Relaxed surfaces of Zr2CuSi2 (C2/m)

Miller indices refer to the conventional cell with roughly a = 10.0 Å, b = 3.9 Å, c = 9.6 Å, beta = 117.7°. A slab's termination, or an adsorbate's site, needn't be the most stable one. Unless it was free, the lattice is the bulk crystal's, which may come from another functional.

A (001) slab (2 Cu, 4 Si and 4 Zr atoms), relaxed in RPBE:
10
Lattice="3.9009 0 0 1.9505 5.0401 0 0 0 22.4328" pbc="T T F"
Si 1.95 0.984 7.638
Cu 3.901 2.034 8.308
Zr 1.95 4.194 8.379
Si 3.901 3.53 10.21
Zr 1.95 1.306 10.402
Zr 1.95 4.286 12.031
Si 3.901 2.063 12.223
Zr 1.95 1.399 14.053
Cu 3.901 3.559 14.124
Si 1.95 4.609 14.794

A (001) slab with F added as an adsorbate (6 Cu, 1 F, 12 Si and 12 Zr atoms), relaxed in RPBE with the first 15 atoms held:
31
Lattice="5.8514 5.0401 0 -5.8514 5.0401 0 0 0 22.4328" pbc="T T F"
Si -3.901 6.024 6.388
Si 0 6.024 6.388
Si 3.901 6.024 6.388
Cu 0 2.034 7.058
Zr -1.95 4.194 7.129
Zr 1.95 4.194 7.129
Cu -1.95 7.074 7.058
Cu 1.95 7.074 7.058
Zr 0 9.234 7.129
Si -3.901 3.53 8.96
Si 0 3.53 8.96
Si 3.901 3.53 8.96
Zr -3.901 6.346 9.152
Zr 0 6.346 9.152
Zr 3.901 6.346 9.152
Zr -1.943 4.265 10.762
Zr 1.95 4.269 10.78
Zr -0.007 9.305 10.762
Si 0.058 2.055 11.002
Si -2.009 7.095 11.002
Si 1.95 7.08 10.988
Cu 0.067 3.628 12.817
Cu 3.834 3.628 12.817
Zr -0.071 6.5 12.82
Zr 3.972 6.5 12.82
Cu -3.901 3.582 12.85
Zr -3.901 6.449 13.274
Si 1.95 4.838 13.472
Si -1.912 4.516 13.558
Si -0.038 9.556 13.558
F 1.95 1.926 15.131

A (001) slab with F added as an adsorbate (6 Cu, 1 F, 12 Si and 12 Zr atoms), relaxed in RPBE with the first 15 atoms held:
31
Lattice="5.8514 5.0401 0 -5.8514 5.0401 0 0 0 22.4328" pbc="T T F"
Si -3.901 6.024 6.388
Si 0 6.024 6.388
Si 3.901 6.024 6.388
Cu 0 2.034 7.058
Zr -1.95 4.194 7.129
Zr 1.95 4.194 7.129
Cu -1.95 7.074 7.058
Cu 1.95 7.074 7.058
Zr 0 9.234 7.129
Si -3.901 3.53 8.96
Si 0 3.53 8.96
Si 3.901 3.53 8.96
Zr -3.901 6.346 9.152
Zr 0 6.346 9.152
Zr 3.901 6.346 9.152
Zr -1.948 4.274 10.78
Zr 1.951 4.311 10.843
Zr -0.003 9.314 10.78
Si 0.022 2.055 10.962
Si -1.972 7.095 10.962
Si 1.951 7.1 10.992
Zr -0.05 6.413 12.744
Zr 3.952 6.414 12.744
Zr -3.901 6.406 12.848
Cu -3.901 3.533 12.864
Cu -0.048 3.496 12.871
Cu 3.95 3.496 12.871
Si 1.951 4.212 13.617
Si -1.949 4.56 13.57
Si -0.001 9.6 13.57
F 1.95 5.35 14.873

A (001) slab (6 Cu, 12 Si and 12 Zr atoms), relaxed in RPBE with the first 15 atoms held:
30
Lattice="5.8514 5.0401 0 -5.8514 5.0401 0 0 0 22.4328" pbc="T T F"
Si -3.901 6.024 6.388
Si 0 6.024 6.388
Si 3.901 6.024 6.388
Cu 0 2.034 7.058
Zr -1.95 4.194 7.129
Zr 1.95 4.194 7.129
Cu -1.95 7.074 7.058
Cu 1.95 7.074 7.058
Zr 0 9.234 7.129
Si -3.901 3.53 8.96
Si 0 3.53 8.96
Si 3.901 3.53 8.96
Zr -3.901 6.346 9.152
Zr 0 6.346 9.152
Zr 3.901 6.346 9.152
Zr -1.951 4.282 10.781
Zr 1.95 4.281 10.782
Zr 0.001 9.322 10.781
Si 0 2.057 10.975
Si -1.95 7.097 10.975
Si 1.95 7.097 10.975
Zr -3.901 6.434 12.808
Zr 0 6.435 12.808
Zr 3.901 6.435 12.808
Cu -3.901 3.556 12.873
Cu 0 3.558 12.872
Cu 3.901 3.558 12.872
Si -1.951 4.6 13.55
Si 1.95 4.6 13.55
Si 0.001 9.64 13.55
